Relaxed structures from a DFT study of a free-standing (100) film of 6 cation layers cut from polar orthorhombic (Pca21) HfO2; polar axis c, with 1 × (O replaced by 2 Cl) on each face per 25 Å² cell

They can include metastable forms, forms that only their symmetry keeps from distorting, and reference structures, such as a clean host or a free molecule. Many lattices were held, and may come from another functional. Learned potentials proposed many of the starting structures, and made any amorphous part.

A film (4 Cl, 12 Hf and 22 O atoms), relaxed in r2SCAN+rVV10:
38
Lattice="5.0147 0 0 0 5.0381 0 0 0 31.2" pbc="T T F"
Cl 0.908 4.649 6.987
Cl 2.994 2.218 7.412
Hf 1.326 3.501 9.042
O 0.577 1.733 9.325
Hf 3.826 0.971 9.398
O 4.472 4.084 9.542
O 2.145 4.894 10.354
O 2.673 2.401 10.455
O 4.47 0.71 11.352
Hf 3.685 3.808 11.604
Hf 1.346 1.246 11.8
O 0.469 3.153 12.204
O 2.679 4.997 12.96
O 2.701 2.481 13.076
O 0.412 0.597 13.672
Hf 1.354 3.759 14.133
Hf 3.671 1.225 14.462
O 4.617 3.112 14.915
O 2.304 4.992 15.535
O 2.304 2.473 15.665
O 4.617 0.593 16.285
Hf 3.672 3.744 16.739
Hf 1.354 1.24 17.068
O 0.413 3.116 17.529
O 2.701 5 18.124
O 2.679 2.478 18.24
O 0.469 0.633 18.996
Hf 1.346 3.765 19.4
Hf 3.685 1.289 19.597
O 4.471 3.229 19.848
O 2.674 4.92 20.745
O 2.145 2.374 20.846
O 4.473 1.565 21.658
Hf 3.827 3.49 21.802
O 0.578 4.251 21.875
Hf 1.326 0.982 22.158
Cl 2.995 4.737 23.788
Cl 0.909 2.13 24.213

A film (4 Cl, 12 Hf and 22 O atoms), relaxed in r2SCAN+rVV10:
38
Lattice="5.0147 0 0 0 5.0381 0 0 0 31.4" pbc="T T F"
Cl 0.899 4.659 7.001
Cl 2.984 2.229 7.425
Hf 1.317 3.512 9.056
O 0.568 1.744 9.337
Hf 3.817 0.983 9.411
O 4.463 4.095 9.555
O 2.134 4.905 10.37
O 2.664 2.413 10.469
O 4.46 0.722 11.364
Hf 3.677 3.819 11.617
Hf 1.335 1.258 11.815
O 0.458 3.163 12.221
O 2.675 5.009 12.979
O 2.692 2.496 13.09
O 0.406 0.605 13.677
Hf 1.35 3.773 14.149
Hf 3.663 1.234 14.475
O 4.617 3.114 14.934
O 2.295 5.003 15.566
O 2.299 2.49 15.684
O 4.625 0.586 16.258
Hf 3.676 3.751 16.741
Hf 1.337 1.241 17.096
O 0.397 3.108 17.567
O 2.726 5.006 18.171
O 2.72 2.488 18.273
O 0.394 0.586 18.882
Hf 1.382 3.767 19.366
Hf 3.641 1.227 19.688
O 4.624 3.102 20.091
O 2.282 5.019 20.835
O 2.361 2.489 20.865
O 4.58 0.601 21.511
Hf 3.793 3.749 21.856
Hf 1.251 1.38 22.336
O 0.463 3.101 22.533
Cl 3.001 2.563 23.873
Cl 0.854 0.283 24.399

A film (4 Cl, 12 Hf and 22 O atoms), relaxed in r2SCAN+rVV10:
38
Lattice="5.0147 0 0 0 5.0381 0 0 0 31.6" pbc="T T F"
Cl 0.863 2.82 7.013
Cl 3.01 0.061 7.539
O 0.471 0.6 8.879
Hf 1.26 3.918 9.076
Hf 3.801 1.249 9.557
O 4.589 3.138 9.902
O 2.368 5.027 10.549
O 2.291 2.519 10.577
O 4.632 0.603 11.32
Hf 3.651 3.765 11.725
Hf 1.39 1.267 12.049
O 0.402 3.124 12.534
O 2.732 5.026 13.145
O 2.734 2.509 13.242
O 0.407 0.604 13.839
Hf 1.35 3.781 14.32
Hf 3.685 1.249 14.672
O 4.642 3.113 15.16
O 2.308 5.027 15.746
O 2.308 2.508 15.854
O 4.642 0.594 16.44
Hf 3.685 3.768 16.928
Hf 1.35 1.262 17.28
O 0.407 3.123 17.761
O 2.734 5.028 18.358
O 2.732 2.507 18.455
O 0.402 0.604 19.066
Hf 1.39 3.786 19.552
Hf 3.651 1.246 19.875
O 4.632 3.122 20.28
O 2.291 0 21.023
O 2.369 2.508 21.051
O 4.589 0.619 21.697
Hf 3.801 3.768 22.043
Hf 1.26 1.399 22.524
O 0.471 3.119 22.721
Cl 3.01 2.58 24.061
Cl 0.862 0.301 24.587
